Relaxed structures: R-3 Y6WO12(10-11) on P3121 AlPO4(0001)

2 cells of Y6WO12(10-11) on 4 of AlPO4(0001), with [10-1-2] along [01-10]; the film is strained by +1.3% and +0.5% in the plane and −0.6% along its normal. The learned potential PET-MAD placed the film on the substrate, for up to three pairs of terminations. DFT then relaxed up to 6 Å on each side of the interface, with the rest of the substrate held and the rest of the film rigid, and the same atoms of each slab alone.

The interface (24 Al, 168 O, 24 P, 6 W and 36 Y atoms), relaxed in r2SCAN+rVV10:
258
Lattice="-7.3379 -4.2365 0 4.8919 -8.473 0 0 0 53.76" pbc="T T F"
O -2.361 -8.274 7.002
O -4.807 -4.038 7.002
O 2.926 -8.211 7.26
O 0.48 -3.975 7.26
P -2.73 -8.74 8.326
Al 4.187 -7.574 8.344
P -5.176 -4.503 8.326
Al 1.741 -3.338 8.344
O -3.511 -10.1 8.384
O 1.184 -9.879 8.354
P 1.972 -8.652 8.415
O -5.957 -5.863 8.384
O -1.262 -5.642 8.354
P -0.474 -4.415 8.415
O -1.421 -11.871 8.954
O -3.867 -7.634 8.954
O 1.276 -7.395 8.961
O -1.17 -3.158 8.961
O -1.676 -8.885 9.449
O -4.122 -4.649 9.449
O 3.298 -8.785 9.493
O 0.852 -4.549 9.493
Al -1.139 -10.412 10.136
Al -3.585 -6.176 10.136
Al 1.242 -6.166 10.18
Al -1.204 -1.93 10.18
O 0.343 -10.226 10.969
O -2.103 -5.99 10.969
O 2.772 -5.958 10.977
O 0.326 -1.721 10.977
O -2.251 -10.922 11.409
O -4.697 -6.685 11.409
O 0.216 -6.67 11.481
O -2.23 -2.434 11.481
P 3.709 -6.5 12.049
P 1.263 -2.264 12.049
P -1.178 -6.508 12.061
P -3.624 -2.271 12.061
O -1.656 -7.855 12.583
O 3.236 -7.855 12.583
O -4.102 -3.619 12.583
O 0.79 -3.619 12.583
O -3.6 -9.748 13.217
O 1.292 -9.748 13.217
O -6.046 -5.511 13.217
O -1.154 -5.511 13.217
Al -2.635 -8.473 13.886
Al 2.257 -8.473 13.886
Al -5.081 -4.237 13.886
Al -0.189 -4.237 13.886
O -1.154 -11.435 14.555
O -3.6 -7.198 14.555
O 1.292 -7.198 14.555
O -1.154 -2.962 14.555
O -1.656 -9.091 15.188
O 3.236 -9.091 15.188
O -4.102 -4.854 15.188
O 0.79 -4.854 15.188
P -1.127 -10.426 15.7
P -3.573 -6.189 15.7
P 1.319 -6.189 15.7
P -1.127 -1.952 15.7
O 0.293 -10.216 16.211
O -2.153 -5.979 16.211
O 2.739 -5.979 16.211
O 0.293 -1.743 16.211
O -1.988 -10.953 16.845
O -4.434 -6.717 16.845
O 0.458 -6.717 16.845
O -1.988 -2.48 16.845
Al -1.129 -6.518 17.514
Al 3.763 -6.518 17.514
Al -3.575 -2.282 17.514
Al 1.317 -2.282 17.514
O -1.75 -7.992 18.183
O 3.142 -7.992 18.183
O -4.196 -3.755 18.183
O 0.696 -3.755 18.183
O -3.529 -9.598 18.816
O 1.363 -9.598 18.816
O -5.975 -5.362 18.816
O -1.083 -5.362 18.816
P -2.638 -8.473 19.327
P 2.255 -8.473 19.327
P -5.083 -4.237 19.327
P -0.192 -4.237 19.327
O -1.083 -11.585 19.839
O -3.529 -7.348 19.839
O 1.363 -7.348 19.839
O -1.083 -3.112 19.839
O -1.75 -8.955 20.472
O 3.142 -8.955 20.472
O -4.196 -4.718 20.472
O 0.696 -4.718 20.472
Al -1.129 -10.428 21.141
Al -3.575 -6.191 21.141
Al 1.317 -6.191 21.141
Al -1.129 -1.955 21.141
O 0.458 -10.229 21.81
O -1.988 -5.993 21.81
O 2.904 -5.993 21.81
O 0.458 -1.756 21.81
O -2.153 -10.967 22.444
O -4.599 -6.73 22.444
O 0.293 -6.73 22.444
O -2.153 -2.494 22.444
P -3.57 -10.747 22.963
P -1.136 -6.528 22.952
P -3.566 -2.257 22.972
P 1.315 -2.297 22.965
O 3.301 -7.875 23.465
O -1.761 -7.828 23.454
O 0.847 -3.659 23.485
O -4.098 -3.579 23.535
O -3.648 -9.705 24.085
O 1.33 -9.681 24.086
O -6.045 -5.526 24.118
O -1.139 -5.547 24.116
Al 2.389 -8.502 24.812
Al -2.81 -8.343 24.757
Al -0.098 -4.344 24.796
Al -5.131 -4.209 24.797
O -1.292 -11.396 25.335
O -1.139 -3.029 25.255
O 1.752 -7.067 25.497
O -3.761 -7.225 25.755
O -1.721 -8.958 25.945
O 3.289 -9.237 26.131
O 0.675 -4.995 26.213
O -4.2 -4.824 26.166
P -1.203 -10.313 26.418
P -1.206 -2.183 26.514
P 1.36 -6.277 26.743
O 0.273 -10.074 26.776
P -3.584 -6.08 26.777
O -2.094 -5.863 27.076
O -2.341 -2.824 27.419
O 0.005 -2.284 27.407
O 0.362 -7.201 27.493
O -1.989 -10.711 27.646
O 2.514 -5.887 27.645
Al -3.933 -2.479 28.089
O -4.225 -6.419 28.154
Al -1.029 -6.551 28.329
O -4.847 -3.646 28.857
Y -3.128 -9.57 29.027
O -0.218 -5.266 29.147
Y -0.956 -3.292 29.174
O -2.077 -7.496 29.423
O 1.496 -10.026 29.56
O -0.891 -1.047 29.977
O -4.59 -8.191 30.137
W -3.845 -6.449 30.151
O -2.802 -4.873 30.223
O 3.11 -6.906 30.269
W 2.42 -8.626 30.4
O 0.754 -7.804 30.717
O -5.356 -5.67 30.758
Y -5.162 -3.271 30.846
O -1.776 -10.033 30.902
Y 1.064 -5.432 30.909
O -0.264 -3.621 31.215
Y -1.162 -8.071 31.906
O -3.143 -6.822 31.892
O 2.797 -8.923 32.137
Y 0.053 -1.673 32.098
Y -2.009 -4.578 32.436
Y -3.217 -10.838 32.502
O -0.401 -6.049 32.576
O -6.553 -3.876 32.638
O -3.829 -3.238 32.648
O 2.299 -5.381 32.761
O -2.451 -9.07 33.539
O -1.276 -2.736 33.598
O 0.221 -8.453 33.736
Y -4.266 -7.794 33.833
O -5.863 -6.311 33.775
Y 1.8 -9.953 33.919
Y 1.001 -6.425 34.325
Y -5.114 -4.307 34.325
O 3.12 -7.593 34.424
O -2.995 -5.475 34.424
O 0.186 -10.799 35.168
O 1.409 -4.444 35.168
Y -1.251 -9.046 35.374
Y -0.028 -2.692 35.374
O -0.849 -6.693 35.802
O -6.964 -4.574 35.802
O 2.773 -9.65 36.07
O -3.342 -7.532 36.07
W 3.612 -7.914 36.266
W -2.503 -5.796 36.266
O -2.883 -10.412 36.463
O -1.66 -4.057 36.463
O 1.958 -7.02 36.73
O -4.156 -4.901 36.73
Y 2.363 -4.664 37.157
Y -3.752 -2.546 37.157
O -0.296 -9.265 37.364
O 0.927 -2.91 37.364
O 4.106 -8.23 38.108
O -2.008 -6.112 38.108
Y 0.11 -7.284 38.208
Y -6.005 -5.166 38.208
Y -1.944 -10.156 38.685
Y -0.721 -3.801 38.685
O 0.891 -5.278 38.798
O -5.224 -3.16 38.798
O -3.741 -8.869 38.953
O -2.518 -2.514 38.953
O -1.186 -8.328 39.787
O 0.037 -1.973 39.787
O 1.52 -7.68 39.943
O -4.595 -5.562 39.943
Y 3.134 -9.155 40.053
Y -2.981 -7.037 40.053
Y 2.302 -5.674 40.533
Y -3.813 -3.555 40.533
O -2.916 -11.079 40.632
O -1.693 -4.724 40.632
O 1.488 -10.048 41.376
O -4.627 -7.929 41.376
Y 0.051 -8.295 41.582
Y -6.064 -6.177 41.582
O 0.436 -5.922 41.908
O -5.679 -3.804 41.908
O 4.049 -8.897 42.272
O -2.066 -6.779 42.272
W -2.397 -11.385 42.438
W -1.174 -5.031 42.438
O -1.589 -9.659 42.714
O -0.366 -3.304 42.714
O 3.275 -6.284 42.953
O -2.84 -4.166 42.953
Y -3.679 -8.133 43.375
Y -2.456 -1.778 43.375
O 1.001 -8.545 43.579
O -5.114 -6.427 43.579
O -1.838 -11.806 44.238
O -0.615 -5.451 44.238
Y 1.481 -6.654 44.535
Y -4.634 -4.535 44.535
Y -0.642 -9.369 45.06
O 2.183 -4.565 45.058
Y 0.581 -3.014 45.06
O -3.932 -2.447 45.058
O -2.521 -8.005 45.309
O -1.298 -1.65 45.309
O 0.118 -7.586 46.043
O -5.997 -5.467 46.043
Y 4.707 -8.197 46.118
Y -1.407 -6.079 46.118
O 2.906 -6.985 46.171
O -3.208 -4.867 46.171
Y -3.691 -9.308 46.614
Y -2.468 -2.953 46.614
O -1.852 -10.4 46.727
O -0.629 -4.045 46.727

The strained slab of R-3 Y6WO12(10-11) alone (72 O, 6 W and 36 Y atoms), relaxed in r2SCAN+rVV10:
114
Lattice="-7.3379 -4.2365 0 4.8919 -8.473 0 0 0 32" pbc="T T F"
O -1.334 -11.303 7.075
O -0.111 -4.948 7.075
O -2.744 -7.351 7.316
O -1.521 -0.995 7.316
Y -2.734 -9.913 7.411
Y -1.511 -3.558 7.411
O 3.023 -6.922 8.446
O -3.091 -4.804 8.446
O 1.322 -10.346 8.541
W 2.242 -8.778 8.531
O -4.793 -8.228 8.541
W -3.873 -6.66 8.531
O 0.614 -7.824 8.674
O -5.501 -5.706 8.674
Y 0.901 -5.475 8.894
Y -5.214 -3.357 8.894
O -1.808 -9.933 9.301
O -0.585 -3.578 9.301
O 3.004 -8.986 10.189
O -3.111 -6.868 10.189
Y -1.07 -8.119 10.272
Y 0.153 -1.764 10.272
Y -3.308 -10.919 10.674
O -0.433 -6.052 10.742
Y -2.085 -4.564 10.674
O -6.548 -3.933 10.742
O 2.235 -5.416 10.953
O -3.879 -3.297 10.953
O -2.473 -9.121 11.806
O -1.25 -2.766 11.806
O 0.263 -8.465 11.964
O -5.852 -6.347 11.964
Y 1.819 -10.008 12.069
Y -4.296 -7.889 12.069
Y 0.994 -6.434 12.542
Y -5.121 -4.315 12.542
O 3.113 -7.602 12.642
O -3.002 -5.484 12.642
O 0.18 -10.808 13.385
O 1.403 -4.453 13.385
Y -1.258 -9.055 13.592
Y -0.035 -2.7 13.592
O -0.856 -6.701 14.02
O -6.971 -4.583 14.02
O 2.766 -9.658 14.288
O -3.349 -7.54 14.288
W 3.605 -7.922 14.483
W -2.51 -5.804 14.483
O -2.89 -10.42 14.681
O -1.667 -4.066 14.681
O 1.952 -7.028 14.947
O -4.163 -4.91 14.947
Y 2.356 -4.673 15.374
Y -3.759 -2.555 15.374
O -0.302 -9.273 15.582
O 0.921 -2.919 15.582
O 4.1 -8.239 16.326
O -2.015 -6.121 16.326
Y 0.103 -7.293 16.425
Y -6.012 -5.175 16.425
Y -1.951 -10.165 16.903
Y -0.728 -3.81 16.903
O 0.884 -5.287 17.016
O -5.231 -3.168 17.016
O -3.748 -8.877 17.171
O -2.525 -2.523 17.171
O -1.193 -8.336 18.005
O 0.03 -1.982 18.005
O 1.514 -7.689 18.16
O -4.601 -5.57 18.16
Y 3.127 -9.164 18.271
Y -2.988 -7.046 18.271
O -2.923 -11.087 18.849
Y 2.295 -5.682 18.75
O -1.7 -4.732 18.849
Y -3.82 -3.564 18.75
O 1.481 -10.056 19.593
O -4.634 -7.938 19.593
Y 0.044 -8.303 19.8
Y -6.071 -6.185 19.8
O 0.429 -5.931 20.126
O -5.686 -3.812 20.126
O 4.042 -8.905 20.49
O -2.072 -6.787 20.49
W -2.403 -11.394 20.656
W -1.18 -5.039 20.656
O -1.596 -9.667 20.932
O -0.373 -3.312 20.932
O 3.269 -6.293 21.171
O -2.846 -4.175 21.171
Y -3.686 -8.141 21.593
Y -2.463 -1.786 21.593
O 0.994 -8.554 21.797
O -5.121 -6.436 21.797
O -1.845 -11.815 22.455
O -0.622 -5.46 22.455
Y 1.474 -6.662 22.752
Y -4.641 -4.544 22.752
Y -0.649 -9.377 23.278
O 2.176 -4.574 23.276
Y 0.574 -3.022 23.278
O -3.939 -2.456 23.276
O -2.528 -8.014 23.526
O -1.305 -1.659 23.526
Y 4.701 -8.206 24.336
O 0.112 -7.594 24.26
Y -1.414 -6.087 24.336
O -6.003 -5.476 24.26
O 2.9 -6.994 24.388
O -3.215 -4.875 24.388
Y -3.698 -9.317 24.831
Y -2.475 -2.962 24.831
O -1.859 -10.409 24.945
O -0.636 -4.054 24.945
